Relaxed structures from a DFT study of these cases:
- solid Ti(C7H7)(C5H4Me) (C7H7 has SMILES C1=CC=C[CH-]C=C1); molecular crystal, 4 formula units per primitive cell, hypothetical packing copied from the Zr analogue
- gaseous Ti(C7H7)(C5H4Me) (C7H7 has SMILES C1=CC=C[CH-]C=C1); 4 formula units per primitive cell, hypothetical packing copied from the Zr analogue

They can include metastable forms, forms that only their symmetry keeps from distorting, and reference structures, such as a clean host or a free molecule. Many lattices were held, and may come from another functional.

A free molecule (13 C, 14 H and 1 Ti atoms), relaxed in rev-vdW-DF2:
28
pbc="F F F"
H 1.31 3.137 1.992
H 0.672 1.626 2.678
H 2.173 1.607 1.721
H 2.461 -1.528 -1.056
H 0.785 -1.843 -2.698
H 2.204 -1.263 1.282
H -1.56 -1.958 -2.408
H 0.21 -1.238 2.554
H -2.81 -1.798 -0.406
H -2.023 -1.472 1.802
H -2.415 1.497 -1.302
H -0.134 1.468 -2.756
H -1.736 1.786 1.3
H 1.943 1.74 -1.046
C 1.173 2.06 1.8
C 1.452 -1.694 -0.673
C 0.442 -1.884 -1.663
C 1.297 -1.535 0.738
C -0.973 -1.955 -1.487
C 0.095 -1.52 1.505
C -1.727 -1.857 -0.28
C -1.253 -1.66 1.052
C -1.406 1.61 -0.913
C -0.206 1.595 -1.678
C -1.047 1.762 0.457
C 0.888 1.737 -0.776
C 0.374 1.843 0.551
Ti -0.19 -0.265 -0.292

A free molecule (13 C, 14 H and 1 Ti atoms, net moment 2 μB), relaxed in rev-vdW-DF2:
28
pbc="F F F"
H 1.411 3.26 1.918
H 0.816 1.749 2.638
H 2.264 1.735 1.6
H 2.501 -1.682 -0.918
H 0.89 -1.908 -2.654
H 2.141 -1.465 1.399
H -1.452 -2.101 -2.467
H 0.075 -1.415 2.579
H -2.798 -1.878 -0.529
H -2.107 -1.709 1.731
H -2.487 1.617 -1.167
H -0.287 1.597 -2.746
H -1.662 1.908 1.395
H 1.88 1.876 -1.149
C 1.267 2.182 1.732
C 1.465 -1.775 -0.582
C 0.487 -1.904 -1.639
C 1.251 -1.648 0.789
C -0.904 -2.035 -1.521
C -0.003 -1.607 1.506
C -1.72 -1.878 -0.36
C -1.298 -1.8 0.999
C -1.455 1.707 -0.832
C -0.299 1.696 -1.662
C -1.02 1.864 0.515
C 0.842 1.846 -0.821
C 0.401 1.957 0.529
Ti -0.197 -0.188 -0.28

The crystal (TiC13H14), relaxed in rev-vdW-DF2 with the lattice free:
{"group": "P2_1/c", "cell": {"a": 12.503, "b": 7.907, "c": 11.173, "beta": 114.26}, "sites": [["C", "4e", 0.0881, 0.1978, 0.3188], ["C", "4e", 0.1173, 0.6688, 0.0176], ["C", "4e", 0.1223, 0.0804, 0.2438], ["C", "4e", 0.1611, 0.2097, 0.933], ["C", "4e", 0.1833, 0.5678, 0.1298], ["C", "4e", 0.1984, 0.7399, 0.4823], ["C", "4e", 0.2375, 0.026, 0.2646], ["C", "4e", 0.2861, 0.2111, 0.0003], ["C", "4e", 0.3053, 0.5971, 0.1652], ["C", "4e", 0.3139, 0.716, 0.0734], ["C", "4e", 0.3474, 0.0766, 0.3654], ["C", "4e", 0.3689, 0.1935, 0.4706], ["C", "4e", 0.4048, 0.5216, 0.2803], ["H", "4e", 0.006, 0.7052, 0.2064], ["H", "4e", 0.0221, 0.6724, 0.9658], ["H", "4e", 0.0506, 0.0094, 0.1695], ["H", "4e", 0.1158, 0.1427, 0.9842], ["H", "4e", 0.1478, 0.0201, 0.6797], ["H", "4e", 0.177, 0.653, 0.4001], ["H", "4e", 0.2414, 0.5798, 0.7038], ["H", "4e", 0.321, 0.145, 0.0945], ["H", "4e", 0.3924, 0.1149, 0.789], ["H", "4e", 0.3957, 0.7371, 0.5726], ["H", "4e", 0.4112, 0.5799, 0.3729], ["H", "4e", 0.4237, 0.0044, 0.3705], ["H", "4e", 0.4593, 0.199, 0.5444], ["H", "4e", 0.489, 0.5416, 0.2729], ["Ti", "4e", 0.2235, 0.0251, 0.4552]]}

A free molecule (13 C, 14 H and 1 Ti atoms), relaxed in rev-vdW-DF2:
28
pbc="F F F"
H 2.763 -0.426 -1.604
H 2.371 0.412 -3.122
H 2.429 1.323 -1.597
H 2.517 -0.14 1.26
H 1.398 -2.211 1.508
H 1.601 2.042 1.26
H -0.915 -2.61 1.816
H -0.662 2.691 1.497
H -2.678 -1.039 1.946
H -2.566 1.321 1.807
H -2.591 0.827 -1.536
H -2.071 -1.826 -1.465
H -0.236 2.127 -1.819
H 0.604 -2.154 -1.703
C 2.136 0.362 -2.045
C 1.462 -0.074 1.532
C 0.786 -1.323 1.681
C 0.91 1.242 1.533
C -0.608 -1.564 1.869
C -0.456 1.635 1.676
C -1.672 -0.616 1.946
C -1.605 0.808 1.86
C -1.612 0.363 -1.633
C -1.338 -1.033 -1.595
C -0.371 1.047 -1.78
C 0.071 -1.204 -1.719
C 0.678 0.081 -1.836
Ti -0.345 -0.062 0.263

A free molecule (13 C, 14 H and 1 Ti atoms), relaxed in rev-vdW-DF2:
28
pbc="F F F"
H 0.952 -2.183 3.141
H 0.057 -2.73 1.706
H 1.744 -2.183 1.55
H 2.19 -1.277 -1.399
H 2.416 1.052 -1.756
H 0.207 -2.548 -1.175
H 0.716 2.681 -1.99
H -2.04 -1.808 -1.264
H -1.631 2.385 -1.914
H -2.857 0.388 -1.592
H -1.95 1.885 1.555
H 0.615 2.731 1.388
H -1.917 -0.798 1.896
H 2.219 0.566 1.625
C 0.791 -1.994 2.066
C 1.263 -0.743 -1.616
C 1.4 0.662 -1.832
C 0.067 -1.51 -1.481
C 0.374 1.645 -1.97
C -1.289 -1.063 -1.533
C -1.042 1.467 -1.926
C -1.782 0.261 -1.734
C -1.062 1.261 1.638
C 0.287 1.706 1.551
C -1.044 -0.152 1.816
C 1.131 0.565 1.674
C 0.313 -0.592 1.842
Ti -0.126 0.324 -0.266
